Relaxed structures from a DFT study of these cases:
- an antiparallel bilayer of SnSe2 in AbC AcB stacking; at -2% biaxial strain, sites lettered from the bottom, anions in capitals
- an antiparallel bilayer of SnSe2 midway between AbC AcB and AbC BaC stacking; at -2% biaxial strain, sites lettered from the bottom, anions in capitals
- an antiparallel bilayer of SnSe2 in AbC CbA stacking; at -2% biaxial strain, sites lettered from the bottom, anions in capitals
- an antiparallel bilayer of SnSe2 sliding from AbC AcB to AbC BaC stacking; at -2% biaxial strain, sites lettered from the bottom, anions in capitals
- an antiparallel bilayer of SnSe2 with its upper layer shifted 1/6 of the cell's long diagonal from AbC CbA stacking; at -2% biaxial strain, sites lettered from the bottom, anions in capitals
- an antiparallel bilayer of SnSe2 with its upper layer shifted 5/12 of the cell's long diagonal from AbC CbA stacking; at -2% biaxial strain, sites lettered from the bottom, anions in capitals

They can include metastable forms, forms that only their symmetry keeps from distorting, and reference structures, such as a clean host or a free molecule. Many lattices were held, and may come from another functional.

A free-standing sheet (2 Se and 1 Sn atoms), relaxed in r2SCAN+rVV10:
3
Lattice="3.2384 -1.8697 0 3.2384 1.8697 0 0 0 18" pbc="T T F"
Se 0 0 7.396
Sn 2.159 0 9
Se 4.318 0 10.604

A free-standing sheet (4 Se and 2 Sn atoms), relaxed in r2SCAN+rVV10:
6
Lattice="3.2384 -1.8697 0 3.2384 1.8697 0 0 0 24" pbc="T T F"
Se 0 0 6.848
Sn 2.159 0 8.453
Se 4.318 0 10.059
Se 4.318 0 13.941
Sn 2.159 0 15.547
Se 0 0 17.152

A free-standing sheet (4 Se and 2 Sn atoms), relaxed in r2SCAN+rVV10 with the layers' lateral shift held:
6
Lattice="3.2384 -1.8697 0 3.2384 1.8697 0 0 0 24" pbc="T T F"
Se 0.008 0 6.994
Sn 2.162 0 8.599
Se 4.307 0 10.205
Se 5.406 0 13.795
Sn 3.235 0 15.401
Se 1.074 0 17.006

A free-standing sheet (4 Se and 2 Sn atoms), relaxed in r2SCAN+rVV10:
6
Lattice="3.2384 -1.8697 0 3.2384 1.8697 0 0 0 24" pbc="T T F"
Se 0 0 7.207
Sn 2.159 0 8.812
Se 4.318 0 10.42
Se 0 0 13.581
Sn 4.318 0 15.188
Se 2.159 0 16.792

A free-standing sheet (4 Se and 2 Sn atoms), relaxed in r2SCAN+rVV10 with the layers' lateral shift held:
6
Lattice="3.2384 -1.8697 0 3.2384 1.8697 0 0 0 24" pbc="T T F"
Se 6.471 0 7.176
Sn 2.156 0 8.781
Se 4.327 0 10.388
Se 0.539 0 13.613
Sn 4.858 0 15.22
Se 2.699 0 16.824

A free-standing sheet (4 Se and 2 Sn atoms), relaxed in r2SCAN+rVV10 with the layers' lateral shift held:
6
Lattice="3.2384 -1.8697 0 3.2384 1.8697 0 0 0 24" pbc="T T F"
Se 6.473 0 7.144
Sn 2.158 0 8.749
Se 4.323 0 10.356
Se 1.084 0 13.644
Sn 5.396 0 15.251
Se 3.235 0 16.856

A free-standing sheet (2 Se and 1 Sn atoms), relaxed in r2SCAN+rVV10:
3
Lattice="3.2157 -1.8697 0 3.2157 1.8697 0 0 0 18" pbc="T T F"
Se 6.429 0 7.392
Sn 2.144 0 9
Se 4.29 0 10.608

A free-standing sheet (2 Se and 1 Sn atoms), relaxed in r2SCAN+rVV10:
3
Lattice="3.261 -1.8697 0 3.261 1.8697 0 0 0 18" pbc="T T F"
Se 0.001 0 7.4
Sn 2.174 0 9
Se 4.347 0 10.6

A free-standing sheet (2 Se and 1 Sn atoms), relaxed in rev-vdW-DF2:
3
Lattice="3.2577 -1.8808 0 3.2577 1.8808 0 0 0 18" pbc="T T F"
Se 0 0 7.372
Sn 2.172 0 9
Se 4.344 0 10.628

A free-standing sheet (4 Se and 2 Sn atoms), relaxed in rev-vdW-DF2:
6
Lattice="3.2577 -1.8808 0 3.2577 1.8808 0 0 0 24" pbc="T T F"
Se 0 0 6.846
Sn 2.172 0 8.475
Se 4.344 0 10.106
Se 4.344 0 13.894
Sn 2.172 0 15.525
Se 0 0 17.154

A free-standing sheet (4 Se and 2 Sn atoms), relaxed in rev-vdW-DF2 with the layers' lateral shift held:
6
Lattice="3.2577 -1.8808 0 3.2577 1.8808 0 0 0 24" pbc="T T F"
Se 0.011 0 7.009
Sn 2.177 0 8.638
Se 4.327 0 10.271
Se 5.441 0 13.729
Sn 3.254 0 15.362
Se 1.078 0 16.991

A free-standing sheet (4 Se and 2 Sn atoms), relaxed in rev-vdW-DF2:
6
Lattice="3.2577 -1.8808 0 3.2577 1.8808 0 0 0 24" pbc="T T F"
Se 0 0 7.254
Sn 2.172 0 8.883
Se 4.344 0 10.518
Se 0 0 13.482
Sn 4.344 0 15.118
Se 2.172 0 16.745

A free-standing sheet (4 Se and 2 Sn atoms), relaxed in rev-vdW-DF2 with the layers' lateral shift held:
6
Lattice="3.2577 -1.8808 0 3.2577 1.8808 0 0 0 24" pbc="T T F"
Se 6.505 0 7.212
Sn 2.168 0 8.841
Se 4.358 0 10.476
Se 0.542 0 13.524
Sn 4.888 0 15.159
Se 2.714 0 16.787

A free-standing sheet (4 Se and 2 Sn atoms), relaxed in rev-vdW-DF2 with the layers' lateral shift held:
6
Lattice="3.2577 -1.8808 0 3.2577 1.8808 0 0 0 24" pbc="T T F"
Se 6.508 0 7.178
Sn 2.17 0 8.807
Se 4.352 0 10.441
Se 1.095 0 13.559
Sn 5.428 0 15.193
Se 3.251 0 16.822

A free-standing sheet (2 Se and 1 Sn atoms), relaxed in rev-vdW-DF2:
3
Lattice="3.2349 -1.8808 0 3.2349 1.8808 0 0 0 18" pbc="T T F"
Se 6.467 0 7.368
Sn 2.157 0 9
Se 4.316 0 10.632

A free-standing sheet (2 Se and 1 Sn atoms), relaxed in rev-vdW-DF2:
3
Lattice="3.2805 -1.8808 0 3.2805 1.8808 0 0 0 18" pbc="T T F"
Se 0.002 0 7.376
Sn 2.187 0 9
Se 4.372 0 10.624

A free-standing sheet (2 Se and 1 Sn atoms), relaxed in optB86b-vdW:
3
Lattice="3.2513 -1.8771 0 3.2513 1.8771 0 0 0 18" pbc="T T F"
Se 0 0 7.371
Sn 2.168 0 9
Se 4.335 0 10.629

A free-standing sheet (4 Se and 2 Sn atoms), relaxed in optB86b-vdW:
6
Lattice="3.2513 -1.8771 0 3.2513 1.8771 0 0 0 24" pbc="T T F"
Se 0 0 6.847
Sn 2.168 0 8.476
Se 4.335 0 10.108
Se 4.335 0 13.892
Sn 2.168 0 15.524
Se 0 0 17.153

A free-standing sheet (4 Se and 2 Sn atoms), relaxed in optB86b-vdW with the layers' lateral shift held:
6
Lattice="3.2513 -1.8771 0 3.2513 1.8771 0 0 0 24" pbc="T T F"
Se 0.011 0 7.007
Sn 2.172 0 8.637
Se 4.319 0 10.27
Se 5.431 0 13.731
Sn 3.247 0 15.363
Se 1.076 0 16.993

A free-standing sheet (4 Se and 2 Sn atoms), relaxed in optB86b-vdW:
6
Lattice="3.2513 -1.8771 0 3.2513 1.8771 0 0 0 24" pbc="T T F"
Se 0 0 7.245
Sn 2.168 0 8.875
Se 4.335 0 10.51
Se 0 0 13.49
Sn 4.335 0 15.126
Se 2.168 0 16.754

A free-standing sheet (4 Se and 2 Sn atoms), relaxed in optB86b-vdW with the layers' lateral shift held:
6
Lattice="3.2513 -1.8771 0 3.2513 1.8771 0 0 0 24" pbc="T T F"
Se 6.493 0 7.205
Sn 2.164 0 8.835
Se 4.349 0 10.47
Se 0.541 0 13.53
Sn 4.878 0 15.166
Se 2.709 0 16.794

A free-standing sheet (4 Se and 2 Sn atoms), relaxed in optB86b-vdW with the layers' lateral shift held:
6
Lattice="3.2513 -1.8771 0 3.2513 1.8771 0 0 0 24" pbc="T T F"
Se 6.496 0 7.172
Sn 2.166 0 8.801
Se 4.343 0 10.436
Se 1.092 0 13.564
Sn 5.417 0 15.199
Se 3.245 0 16.828

A free-standing sheet (2 Se and 1 Sn atoms), relaxed in optB86b-vdW:
3
Lattice="3.2286 -1.8771 0 3.2286 1.8771 0 0 0 18" pbc="T T F"
Se 6.454 0 7.367
Sn 2.152 0 9
Se 4.308 0 10.633

A free-standing sheet (2 Se and 1 Sn atoms), relaxed in optB86b-vdW:
3
Lattice="3.2741 -1.8771 0 3.2741 1.8771 0 0 0 18" pbc="T T F"
Se 0.003 0 7.376
Sn 2.183 0 9
Se 4.363 0 10.624

A free-standing sheet (2 Se and 1 Sn atoms), relaxed in LDA:
3
Lattice="3.2006 -1.8479 0 3.2006 1.8479 0 0 0 18" pbc="T T F"
Se 0 0 7.392
Sn 2.134 0 9
Se 4.268 0 10.608

A free-standing sheet (4 Se and 2 Sn atoms), relaxed in LDA:
6
Lattice="3.2006 -1.8479 0 3.2006 1.8479 0 0 0 24" pbc="T T F"
Se 0 0 6.914
Sn 2.134 0 8.523
Se 4.268 0 10.134
Se 4.268 0 13.866
Sn 2.134 0 15.477
Se 0 0 17.086

A free-standing sheet (4 Se and 2 Sn atoms), relaxed in LDA with the layers' lateral shift held:
6
Lattice="3.2006 -1.8479 0 3.2006 1.8479 0 0 0 24" pbc="T T F"
Se 0.01 0 7.095
Sn 2.138 0 8.704
Se 4.253 0 10.317
Se 5.345 0 13.683
Sn 3.197 0 15.296
Se 1.061 0 16.905

A free-standing sheet (4 Se and 2 Sn atoms), relaxed in LDA:
6
Lattice="3.2006 -1.8479 0 3.2006 1.8479 0 0 0 24" pbc="T T F"
Se 0 0 7.373
Sn 2.134 0 8.982
Se 4.268 0 10.6
Se 0 0 13.399
Sn 4.268 0 15.02
Se 2.134 0 16.626

A free-standing sheet (4 Se and 2 Sn atoms), relaxed in LDA with the layers' lateral shift held:
6
Lattice="3.2006 -1.8479 0 3.2006 1.8479 0 0 0 24" pbc="T T F"
Se 6.39 0 7.331
Sn 2.13 0 8.94
Se 4.283 0 10.559
Se 0.534 0 13.442
Sn 4.802 0 15.06
Se 2.666 0 16.668

A free-standing sheet (4 Se and 2 Sn atoms), relaxed in LDA with the layers' lateral shift held:
6
Lattice="3.2006 -1.8479 0 3.2006 1.8479 0 0 0 24" pbc="T T F"
Se 6.393 0 7.29
Sn 2.132 0 8.898
Se 4.277 0 10.516
Se 1.077 0 13.484
Sn 5.333 0 15.102
Se 3.193 0 16.71

A free-standing sheet (2 Se and 1 Sn atoms), relaxed in LDA:
3
Lattice="3.1782 -1.8479 0 3.1782 1.8479 0 0 0 18" pbc="T T F"
Se 6.353 0 7.388
Sn 2.119 0 9
Se 4.241 0 10.612

A free-standing sheet (2 Se and 1 Sn atoms), relaxed in LDA:
3
Lattice="3.2231 -1.8479 0 3.2231 1.8479 0 0 0 18" pbc="T T F"
Se 0.003 0 7.397
Sn 2.149 0 9
Se 4.294 0 10.603

A free-standing sheet (4 Se and 2 Sn atoms), relaxed in r2SCAN+rVV10 with the layers' lateral shift held:
6
Lattice="3.2384 -1.8697 0 3.2384 1.8697 0 0 0 24" pbc="T T F"
Se 3.236 1.862 7.085
Sn 2.158 -0.004 8.689
Se 4.321 0.012 10.296
Se 1.083 0.456 13.704
Sn 5.396 0.471 15.311
Se 3.236 0.475 16.915
